Relaxed structures: F-43m BP(110) on Fdd2 Ba3P4(100)

4 cells of BP(110) on 1 of Ba3P4(100), with [1-10] along [001]; the film is strained by +0.6% and −3.4% in the plane and +0.2% along its normal. The learned potential PET-MAD placed the film on the substrate, for up to three pairs of terminations. DFT then relaxed up to 6 Å on each side of the interface, with the rest of the substrate held and the rest of the film rigid, and the same atoms of each slab alone.

The interface (56 B, 18 Ba and 80 P atoms), relaxed in r2SCAN+rVV10:
154
Lattice="6.1838 0 0 3.0919 9.1085 0 0 0 57.6" pbc="T T F"
P 4.902 2.938 6.588
P 5.081 4.742 7.719
Ba 2.022 3.933 7.913
Ba 5.094 7.509 8.816
Ba 4.992 1.709 9.271
P 4.453 4.696 9.996
P 1.821 1.351 10.127
P 2.807 6.134 10.503
P 3.121 0.003 11.329
Ba 6.239 5.976 12.342
Ba 0.003 0 12.435
Ba 3.145 3.077 12.513
P 6.146 9.052 13.589
P 6.314 3.161 13.87
P 4.768 7.716 14.706
P 7.691 4.498 14.988
Ba 4.641 4.554 16.141
Ba 7.783 7.631 16.063
Ba 1.599 1.478 16.219
P 7.691 4.611 17.294
P 4.768 1.393 17.576
P 6.314 5.947 18.412
P 6.146 0.056 18.693
Ba 3.095 0 19.847
Ba 3.145 6.032 19.769
Ba 6.237 3.077 19.924
P 9.238 9.052 21
P 3.222 3.161 21.282
P 7.86 7.716 22.118
P 4.6 4.498 22.399
Ba 4.723 7.627 23.463
Ba 1.548 4.524 23.594
Ba 4.802 1.496 23.717
P 4.547 4.656 24.654
P 1.713 1.25 25.121
P 3.27 6.041 25.814
P 3.361 0.093 26.236
P 6.72 2.687 26.177
Ba 6.404 5.867 27.029
Ba 3.447 3.083 27.367
Ba 3.267 8.826 27.5
P 6.312 8.547 28.305
P 1.883 1.741 29.948
P 4.937 1.712 29.943
P 8.065 6.128 29.93
B 3.396 0.534 29.972
P 4.927 6.113 29.973
B 0.326 0.776 30.362
B 3.395 5.143 30.41
B 6.5 5.189 30.374
P 6.494 8.461 31.548
B 4.955 7.316 31.607
B 8.036 7.313 31.6
P 3.407 8.447 31.609
B 1.844 2.706 31.684
B 4.955 2.705 31.669
P 3.397 3.808 31.699
P 6.494 3.836 31.674
B 3.404 0.432 33.215
P 4.949 1.581 33.248
P 4.95 6.171 33.219
P 8.039 6.169 33.216
B 0.311 0.438 33.269
P 1.857 1.58 33.253
B 3.404 5.019 33.261
B 6.493 5.014 33.251
B 1.859 2.718 34.849
B 4.947 2.719 34.847
P 6.495 3.874 34.846
B 4.951 7.273 34.843
B 8.039 7.272 34.841
P 6.496 8.425 34.83
P 3.403 3.875 34.851
P 3.403 8.416 34.852
B 0.311 0.44 36.449
B 3.403 0.44 36.449
P 1.858 1.595 36.449
P 4.95 1.595 36.449
B 3.403 4.995 36.449
B 6.495 4.995 36.449
P 4.95 6.15 36.449
P 8.042 6.15 36.449
B 1.857 2.717 38.053
B 4.949 2.717 38.053
P 3.404 3.873 38.053
P 6.496 3.873 38.053
B 4.949 7.272 38.053
B 8.041 7.272 38.053
P 3.404 8.427 38.053
P 6.496 8.427 38.053
B 0.311 0.44 39.657
B 3.403 0.44 39.657
P 1.858 1.595 39.657
P 4.95 1.595 39.657
B 3.403 4.995 39.657
B 6.495 4.995 39.657
P 4.95 6.15 39.657
P 8.042 6.15 39.657
B 1.857 2.717 41.262
B 4.949 2.717 41.262
P 3.404 3.873 41.262
P 6.496 3.873 41.262
B 4.949 7.272 41.262
B 8.041 7.272 41.262
P 3.404 8.427 41.262
P 6.496 8.427 41.262
B 0.311 0.44 42.866
B 3.403 0.44 42.866
P 1.858 1.595 42.866
P 4.95 1.595 42.866
B 3.403 4.995 42.866
B 6.495 4.995 42.866
P 4.95 6.15 42.866
P 8.042 6.15 42.866
B 1.857 2.717 44.471
B 4.949 2.717 44.471
P 3.404 3.873 44.471
P 6.496 3.873 44.471
B 4.949 7.272 44.471
B 8.041 7.272 44.471
P 3.404 8.427 44.471
P 6.496 8.427 44.471
B 0.311 0.44 46.075
B 3.403 0.44 46.075
P 1.858 1.595 46.075
P 4.95 1.595 46.075
B 3.403 4.995 46.075
B 6.495 4.995 46.075
P 4.95 6.15 46.075
P 8.042 6.15 46.075
B 1.859 2.72 47.667
B 4.95 2.72 47.667
P 3.405 3.877 47.681
P 6.497 3.877 47.681
B 4.95 7.274 47.667
B 8.042 7.274 47.667
P 3.405 8.431 47.681
P 6.497 8.431 47.681
B 0.313 0.441 49.302
B 3.405 0.441 49.302
P 1.857 1.573 49.281
P 4.949 1.573 49.281
B 3.405 4.996 49.302
B 6.496 4.996 49.302
P 4.949 6.127 49.281
P 8.041 6.127 49.281
B 1.855 2.969 50.551
B 4.947 2.969 50.551
B 4.947 7.523 50.551
B 8.039 7.523 50.551
P 3.402 3.931 51.035
P 6.494 3.931 51.035
P 3.402 8.485 51.035
P 6.494 8.485 51.035

The strained slab of F-43m BP(110) alone (56 B and 56 P atoms), relaxed in r2SCAN+rVV10:
112
Lattice="6.1838 0 0 3.0919 9.1085 0 0 0 34.56" pbc="T T F"
P 1.861 1.702 6.698
P 4.953 1.702 6.699
P 4.953 6.256 6.699
P 8.045 6.256 6.699
B 0.316 0.735 7.191
B 3.407 0.735 7.191
B 3.407 5.289 7.19
B 6.499 5.289 7.19
B 1.861 2.753 8.444
B 4.953 2.753 8.445
B 4.953 7.308 8.445
B 8.045 7.307 8.445
P 3.407 3.882 8.452
P 6.499 3.882 8.452
P 3.407 8.436 8.452
P 6.499 8.436 8.452
B 0.315 0.477 10.071
B 3.407 0.477 10.071
P 1.861 1.628 10.051
P 4.953 1.628 10.051
B 3.407 5.031 10.071
B 6.499 5.031 10.071
P 4.953 6.182 10.051
P 8.045 6.182 10.051
B 1.86 2.747 11.663
B 4.952 2.747 11.663
P 3.406 3.9 11.665
P 6.498 3.9 11.665
B 4.952 7.302 11.663
B 8.044 7.302 11.663
P 3.406 8.454 11.665
P 6.498 8.454 11.665
B 0.313 0.471 13.267
B 3.405 0.471 13.267
P 1.86 1.626 13.267
P 4.952 1.626 13.267
B 3.405 5.025 13.267
B 6.497 5.025 13.267
P 4.952 6.18 13.267
P 8.043 6.18 13.267
B 1.859 2.748 14.872
B 4.951 2.748 14.872
P 3.406 3.903 14.872
P 6.498 3.903 14.872
B 4.951 7.302 14.872
B 8.043 7.302 14.872
P 3.406 8.457 14.872
P 6.498 8.457 14.872
B 0.313 0.471 16.476
B 3.405 0.471 16.476
P 1.86 1.626 16.476
P 4.952 1.626 16.476
B 3.405 5.025 16.476
B 6.497 5.025 16.476
P 4.952 6.18 16.476
P 8.043 6.18 16.476
B 1.859 2.748 18.081
B 4.951 2.748 18.081
P 3.406 3.903 18.081
P 6.498 3.903 18.081
B 4.951 7.302 18.081
B 8.043 7.302 18.081
P 3.406 8.457 18.081
P 6.498 8.457 18.081
B 0.313 0.471 19.685
B 3.405 0.471 19.685
P 1.86 1.626 19.685
P 4.952 1.626 19.685
B 3.405 5.025 19.685
B 6.497 5.025 19.685
P 4.952 6.18 19.685
P 8.043 6.18 19.685
B 1.859 2.748 21.289
B 4.951 2.748 21.289
P 3.406 3.903 21.289
P 6.498 3.903 21.289
B 4.951 7.302 21.289
B 8.043 7.302 21.289
P 3.406 8.457 21.289
P 6.498 8.457 21.289
B 0.313 0.471 22.894
B 3.405 0.471 22.894
P 1.86 1.626 22.894
P 4.952 1.626 22.894
B 3.405 5.025 22.894
B 6.497 5.025 22.894
P 4.952 6.18 22.894
P 8.043 6.18 22.894
B 1.861 2.751 24.486
B 4.952 2.751 24.486
P 3.407 3.907 24.5
P 6.498 3.907 24.5
B 4.952 7.305 24.486
B 8.044 7.305 24.486
P 3.407 8.461 24.5
P 6.498 8.461 24.5
B 0.315 0.472 26.121
B 3.406 0.472 26.121
P 1.86 1.603 26.1
P 4.951 1.603 26.1
B 3.406 5.026 26.121
B 6.498 5.026 26.121
P 4.951 6.157 26.1
P 8.043 6.157 26.1
B 1.857 2.999 27.37
B 4.949 2.999 27.37
B 4.949 7.553 27.37
B 8.041 7.553 27.37
P 3.404 3.961 27.853
P 6.496 3.961 27.853
P 3.404 8.515 27.853
P 6.496 8.515 27.853
